Relaxed surfaces of Sn3NiCo2 (Cmmm)

Miller indices refer to the conventional cell with roughly a = 5.3 Å, b = 9.1 Å, c = 4.2 Å. A slab's termination, or an adsorbate's site, needn't be the most stable one. Unless it was free, the lattice is the bulk crystal's, which may come from another functional.

A (001) slab with H added as an adsorbate (Co16HNi8Sn24, net moment 0.3 μB), relaxed in r2SCAN with the first 24 atoms held:
49
Lattice="5.2641 9.0719 0 -5.2641 9.0719 0 0 0 20.6968" pbc="T T F"
Sn 0 3.029 5.826
Sn 0 6.043 5.826
Sn -2.632 7.565 5.826
Sn 2.632 7.565 5.826
Sn -2.632 10.579 5.826
Sn 2.632 10.579 5.826
Sn 0 12.101 5.826
Sn 0 15.114 5.826
Sn 0 0 8.029
Co -1.316 2.268 8.029
Co 1.316 2.268 8.029
Sn -2.632 4.536 8.029
Ni 0 4.536 8.029
Sn 2.632 4.536 8.029
Co -3.948 6.804 8.029
Co -1.316 6.804 8.029
Co 1.316 6.804 8.029
Co 3.948 6.804 8.029
Ni -2.632 9.072 8.029
Sn 0 9.072 8.029
Ni 2.632 9.072 8.029
Co -1.316 11.34 8.029
Co 1.316 11.34 8.029
Ni 0 13.608 8.029
Sn 0 6.055 10.124
Sn 0 3.032 10.167
Sn -2.619 7.537 10.168
Sn 2.619 7.537 10.168
Sn -2.63 10.583 10.151
Sn 2.63 10.583 10.151
Sn 0 12.101 10.156
Sn 0 15.145 10.159
Ni -2.619 9.058 12.21
Ni 2.619 9.058 12.21
Co -1.322 11.359 12.24
Co 1.322 11.359 12.24
Ni 0 13.626 12.211
Ni 0 4.576 12.271
Co -3.948 6.812 12.256
Co 3.948 6.812 12.256
Co -3.931 11.348 12.251
Co 3.931 11.348 12.251
Co -1.285 6.832 12.359
Co 1.285 6.832 12.359
Sn 0 0.031 12.644
Sn -2.597 13.59 12.645
Sn 2.597 13.59 12.645
Sn 0 9.159 12.676
H 0 5.977 13.193

A (001) slab with Cl added as an adsorbate (ClCo16Ni8Sn24, net moment 1.4 μB), relaxed in r2SCAN with the first 24 atoms held:
49
Lattice="5.2641 9.0719 0 -5.2641 9.0719 0 0 0 20.6968" pbc="T T F"
Sn 0 3.029 5.826
Sn 0 6.043 5.826
Sn -2.632 7.565 5.826
Sn 2.632 7.565 5.826
Sn -2.632 10.579 5.826
Sn 2.632 10.579 5.826
Sn 0 12.101 5.826
Sn 0 15.114 5.826
Sn 0 0 8.029
Co -1.316 2.268 8.029
Co 1.316 2.268 8.029
Sn -2.632 4.536 8.029
Ni 0 4.536 8.029
Sn 2.632 4.536 8.029
Co -3.948 6.804 8.029
Co -1.316 6.804 8.029
Co 1.316 6.804 8.029
Co 3.948 6.804 8.029
Ni -2.632 9.072 8.029
Sn 0 9.072 8.029
Ni 2.632 9.072 8.029
Co -1.316 11.34 8.029
Co 1.316 11.34 8.029
Ni 0 13.608 8.029
Sn 0.004 3.034 10.145
Sn 2.632 7.549 10.15
Sn 2.632 10.593 10.141
Sn -0.004 12.106 10.145
Sn -0.005 6.077 10.155
Sn -2.632 7.521 10.168
Sn -2.632 10.561 10.181
Sn 0.005 15.149 10.155
Co -1.326 2.283 12.216
Ni -0.003 4.565 12.208
Ni -2.632 9.035 12.249
Ni 2.632 9.072 12.191
Co 1.325 11.355 12.216
Ni 0.003 13.637 12.208
Co 1.296 2.295 12.256
Co 1.311 6.82 12.252
Co 3.953 6.82 12.252
Co -1.295 11.367 12.256
Co -1.246 6.793 12.434
Co 1.245 15.864 12.434
Sn 2.632 4.539 12.649
Sn 0.078 9.153 12.595
Sn 5.186 9.153 12.595
Sn 2.632 13.529 12.627
Cl -2.633 7.689 14.181
